Relaxed point defects in TlTcO4 (I41/a)

Each is one defect in a periodic cell, named by the atoms that it adds and removes. Nearby atoms may have rearranged, and its site needn't be the most stable one. Unless it was free, the lattice is the bulk crystal's, which may come from another functional.

F in place of one O atom (FO39Tc10Tl10, charge -1), relaxed in r2SCAN:
60
Lattice="8.6639 2.888 -6.444 -2.888 8.6639 -6.444 8.6639 2.888 6.444" pbc="T T T"
O 7.988 11.356 -10.312
O 6.454 8.861 -9.03
Tl 8.64 7.249 -8.122
Tc 5.777 10.116 -8.072
O 7.033 5.052 -7.058
O 10.327 9.444 -7.076
O 4.542 9.464 -7.078
O 7.015 10.8 -7.108
O 10.296 6.541 -5.767
O 4.544 6.56 -5.821
O 1.205 7.889 -5.845
O 7.017 7.905 -5.782
O 10.342 12.292 -5.801
O 12.815 13.645 -5.784
Tl 8.667 10.077 -4.865
Tl 2.861 4.29 -4.807
Tl 8.662 4.368 -4.825
Tc -0.007 7.223 -4.838
Tc 5.772 7.216 -4.822
Tc 11.555 7.216 -4.817
Tl 2.985 10.217 -4.787
Tc 11.56 12.989 -4.815
F 6.459 11.536 -4.164
O 5.084 2.686 -3.87
O 6.437 5.966 -3.855
O 0.697 6.01 -3.847
O 12.252 5.982 -3.848
O 5.091 8.444 -3.835
O 10.903 8.459 -3.831
O 12.213 11.77 -3.801
O 2.081 2.587 -2.638
O 7.991 2.675 -2.622
O 3.564 5.97 -2.585
O 9.386 5.956 -2.587
O 2.214 8.465 -2.593
O 13.776 8.471 -2.58
O 9.275 11.718 -2.606
O 7.959 8.409 -2.537
Tc 2.823 1.408 -1.629
Tl 11.569 4.355 -1.567
Tc 2.899 7.226 -1.621
Tc 8.694 7.173 -1.587
Tc 14.479 7.245 -1.606
Tl 5.803 10.029 -1.581
Tl 11.528 10.096 -1.595
Tl 5.779 4.285 -1.514
O 4.072 2.128 -0.695
O 4.16 7.916 -0.67
O 1.611 0.733 -0.614
O 7.503 6.442 -0.581
O 13.248 6.529 -0.644
O 9.926 7.894 -0.624
O 4.111 5.001 0.621
O 9.999 5.05 0.699
O 7.408 9.403 0.66
O 7.267 3.701 0.772
Tc 8.601 4.51 1.566
Tl 5.776 7.182 1.58
O 7.927 5.836 2.463
O 6.541 3.154 3.847
